Relaxed structures from a DFT study of interstitial H next to interstitial N in Si (Fd-3m)

They can include metastable forms, forms that only their symmetry keeps from distorting, and reference structures, such as a clean host or a free molecule. Many lattices were held, and may come from another functional. Learned potentials proposed many of the starting structures, and made any amorphous part.

A supercell with the defect (1 H, 1 N and 64 Si atoms), relaxed in r2SCAN:
66
Lattice="10.8884 0 0 0 0 10.8885 0 -10.8885 0" pbc="T T T"
Si 0.643 -10.176 0.705
Si 6.14 -10.188 0.711
Si 3.397 -7.457 0.687
Si 8.83 -7.468 0.682
Si 0.695 -4.76 0.673
Si 6.115 -4.725 0.655
Si 8.859 -2.046 0.667
Si 3.252 -1.965 0.86
Si 4.747 -8.848 2.034
Si 7.462 -6.102 2.025
Si 4.749 -3.362 2.035
Si 10.22 -3.398 2.032
Si 7.493 -0.699 2.038
Si 10.175 -8.825 2.059
Si 2.042 -6.107 2.052
Si 1.919 -0.628 2.164
Si 3.389 -10.191 3.433
Si 8.84 -10.223 3.415
Si 0.681 -7.483 3.409
Si 6.124 -7.517 3.366
Si 8.858 -4.768 3.38
Si 3.408 -4.748 3.399
Si 6.126 -2.043 3.408
Si 0.63 -2.054 3.462
Si 4.751 -6.19 4.692
Si 7.508 -3.411 4.741
Si 7.474 -8.859 4.761
Si 2.036 -8.836 4.791
Si 10.212 -6.121 4.76
Si 2.058 -3.385 4.778
Si 4.767 -0.678 4.764
Si 10.196 -0.685 4.792
Si 6.184 -4.912 5.989
Si 0.707 -10.242 6.146
Si 6.112 -10.212 6.138
Si 3.405 -7.481 6.139
Si 8.87 -7.521 6.109
Si 0.693 -4.76 6.118
Si 3.451 -2.057 6.146
Si 8.863 -2.056 6.122
Si 4.853 -3.576 7.295
Si 7.533 -0.67 7.448
Si 10.228 -8.865 7.483
Si 4.757 -8.843 7.508
Si 7.52 -6.167 7.465
Si 2.048 -6.104 7.493
Si 10.232 -3.403 7.484
Si 2.092 -0.686 7.526
Si 6.343 -2.313 8.576
Si 0.655 -7.457 8.839
Si 6.129 -7.482 8.845
Si 8.901 -4.815 8.823
Si 3.437 -4.745 8.829
Si 8.853 -10.208 8.853
Si 3.309 -10.082 8.904
Si 0.689 -2.034 8.856
H 4.284 -2.429 9.442
N 4.999 -1.709 9.418
Si 1.966 -8.758 10.24
Si 7.486 -8.84 10.204
Si 4.77 -6.114 10.2
Si 10.22 -6.13 10.21
Si 7.583 -3.467 10.176
Si 2.056 -3.366 10.231
Si 10.216 -0.67 10.211
Si 4.489 -0.456 10.46

A supercell with the defect (1 H, 1 N and 64 Si atoms), relaxed in HSE06:
66
Lattice="10.8884 0 0 0 0 10.8885 0 -10.8885 0" pbc="T T T"
Si 0.645 -10.177 0.705
Si 6.139 -10.188 0.712
Si 3.397 -7.458 0.688
Si 8.83 -7.47 0.682
Si 0.695 -4.761 0.674
Si 6.116 -4.727 0.656
Si 8.86 -2.046 0.668
Si 3.254 -1.966 0.857
Si 4.746 -8.848 2.035
Si 7.464 -6.102 2.026
Si 4.749 -3.363 2.036
Si 10.221 -3.398 2.033
Si 7.493 -0.698 2.039
Si 10.176 -8.826 2.059
Si 2.042 -6.107 2.052
Si 1.921 -0.63 2.163
Si 3.389 -10.192 3.433
Si 8.84 -10.223 3.415
Si 0.681 -7.484 3.409
Si 6.124 -7.517 3.367
Si 8.858 -4.768 3.381
Si 3.408 -4.749 3.399
Si 6.127 -2.044 3.408
Si 0.631 -2.054 3.462
Si 4.751 -6.19 4.693
Si 7.508 -3.411 4.741
Si 7.475 -8.858 4.761
Si 2.036 -8.836 4.791
Si 10.213 -6.121 4.76
Si 2.059 -3.385 4.778
Si 4.768 -0.678 4.764
Si 10.197 -0.685 4.792
Si 6.182 -4.911 5.99
Si 0.706 -10.242 6.146
Si 6.112 -10.212 6.138
Si 3.404 -7.481 6.14
Si 8.87 -7.521 6.11
Si 0.693 -4.76 6.118
Si 3.451 -2.058 6.146
Si 8.863 -2.057 6.121
Si 4.854 -3.574 7.298
Si 7.533 -0.671 7.447
Si 10.228 -8.865 7.483
Si 4.757 -8.842 7.507
Si 7.519 -6.166 7.465
Si 2.049 -6.104 7.493
Si 10.233 -3.403 7.484
Si 2.092 -0.685 7.526
Si 6.341 -2.313 8.578
Si 0.654 -7.456 8.839
Si 6.129 -7.482 8.845
Si 8.9 -4.815 8.824
Si 3.437 -4.745 8.83
Si 8.853 -10.209 8.853
Si 3.308 -10.082 8.903
Si 0.689 -2.035 8.857
H 4.278 -2.423 9.43
N 4.996 -1.706 9.413
Si 1.966 -8.757 10.24
Si 7.486 -8.841 10.204
Si 4.771 -6.114 10.201
Si 10.219 -6.13 10.211
Si 7.583 -3.468 10.176
Si 2.056 -3.366 10.231
Si 10.217 -0.67 10.212
Si 4.488 -0.457 10.457

A supercell with the defect (1 H, 1 N and 64 Si atoms), relaxed in PBEsol:
66
Lattice="10.8884 0 0 0 0 10.8885 0 -10.8885 0" pbc="T T T"
Si 0.647 -10.177 0.708
Si 6.161 -10.204 0.702
Si 3.4 -7.459 0.691
Si 8.832 -7.465 0.688
Si 0.702 -4.766 0.673
Si 6.114 -4.729 0.662
Si 8.866 -2.046 0.675
Si 3.262 -1.973 0.862
Si 4.751 -8.866 2.02
Si 7.463 -6.101 2.032
Si 4.752 -3.368 2.042
Si 10.227 -3.404 2.032
Si 7.503 -0.704 2.049
Si 10.176 -8.826 2.063
Si 2.046 -6.11 2.059
Si 1.923 -0.629 2.166
Si 3.394 -10.192 3.435
Si 8.843 -10.221 3.424
Si 0.683 -7.486 3.413
Si 6.125 -7.53 3.358
Si 8.862 -4.768 3.384
Si 3.407 -4.748 3.407
Si 6.128 -2.046 3.414
Si 0.632 -2.058 3.463
Si 4.747 -6.206 4.685
Si 7.513 -3.41 4.748
Si 7.472 -8.858 4.768
Si 2.04 -8.836 4.795
Si 10.214 -6.123 4.763
Si 2.061 -3.379 4.785
Si 4.769 -0.681 4.768
Si 10.199 -0.687 4.795
Si 6.196 -4.934 5.976
Si 0.717 -10.251 6.148
Si 6.114 -10.215 6.143
Si 3.406 -7.483 6.149
Si 8.874 -7.524 6.113
Si 0.695 -4.76 6.12
Si 8.867 -2.056 6.129
Si 3.458 -2.06 6.157
Si 4.859 -3.596 7.284
Si 10.236 -8.87 7.479
Si 4.759 -8.847 7.514
Si 7.525 -6.169 7.472
Si 2.052 -6.099 7.497
Si 10.234 -3.403 7.488
Si 2.102 -0.687 7.537
Si 7.539 -0.667 7.454
Si 6.332 -2.312 8.569
Si 6.13 -7.482 8.848
Si 0.646 -7.447 8.835
Si 8.888 -4.799 8.83
Si 3.443 -4.74 8.832
Si 8.86 -10.205 8.856
Si 3.3 -10.07 8.915
Si 0.691 -2.035 8.861
H 4.19 -2.382 9.329
N 4.941 -1.673 9.332
Si 7.494 -8.836 10.204
Si 1.954 -8.742 10.245
Si 4.77 -6.115 10.203
Si 10.211 -6.122 10.211
Si 7.566 -3.451 10.189
Si 2.061 -3.365 10.235
Si 10.22 -0.67 10.215
Si 4.487 -0.452 10.463

A supercell with the defect (1 H, 1 N and 64 Si atoms), relaxed in RPBE:
66
Lattice="10.8884 0 0 0 0 10.8885 0 -10.8885 0" pbc="T T T"
Si 0.645 -10.175 0.705
Si 6.149 -10.191 0.709
Si 3.4 -7.457 0.688
Si 8.829 -7.466 0.685
Si 0.697 -4.762 0.672
Si 6.113 -4.725 0.657
Si 8.863 -2.045 0.67
Si 3.25 -1.968 0.864
Si 4.748 -8.854 2.029
Si 7.461 -6.1 2.027
Si 4.749 -3.363 2.037
Si 10.223 -3.401 2.032
Si 7.497 -0.701 2.041
Si 10.175 -8.825 2.06
Si 2.043 -6.109 2.053
Si 1.915 -0.627 2.168
Si 3.391 -10.19 3.433
Si 8.841 -10.223 3.417
Si 0.682 -7.484 3.409
Si 6.125 -7.52 3.363
Si 8.859 -4.767 3.38
Si 3.407 -4.747 3.4
Si 6.127 -2.044 3.409
Si 0.628 -2.058 3.466
Si 4.747 -6.196 4.688
Si 7.509 -3.41 4.743
Si 7.474 -8.858 4.762
Si 2.036 -8.836 4.792
Si 10.212 -6.122 4.76
Si 2.06 -3.383 4.78
Si 4.767 -0.679 4.764
Si 10.195 -0.685 4.795
Si 6.188 -4.921 5.981
Si 0.711 -10.247 6.146
Si 6.112 -10.211 6.138
Si 3.403 -7.48 6.143
Si 8.873 -7.523 6.109
Si 0.692 -4.759 6.117
Si 3.455 -2.058 6.15
Si 8.861 -2.056 6.126
Si 4.855 -3.584 7.291
Si 10.233 -8.867 7.481
Si 4.757 -8.843 7.507
Si 7.522 -6.169 7.465
Si 2.048 -6.1 7.494
Si 10.232 -3.403 7.485
Si 2.097 -0.687 7.529
Si 7.535 -0.663 7.451
Si 6.349 -2.317 8.57
Si 0.653 -7.452 8.837
Si 6.129 -7.481 8.844
Si 8.898 -4.813 8.824
Si 3.439 -4.742 8.829
Si 8.857 -10.205 8.855
Si 3.307 -10.076 8.904
Si 0.69 -2.035 8.857
H 4.263 -2.436 9.428
N 4.976 -1.701 9.388
Si 1.963 -8.752 10.242
Si 7.489 -8.837 10.203
Si 4.77 -6.114 10.2
Si 10.217 -6.129 10.212
Si 7.581 -3.465 10.183
Si 2.057 -3.366 10.232
Si 10.219 -0.67 10.212
Si 4.483 -0.448 10.467
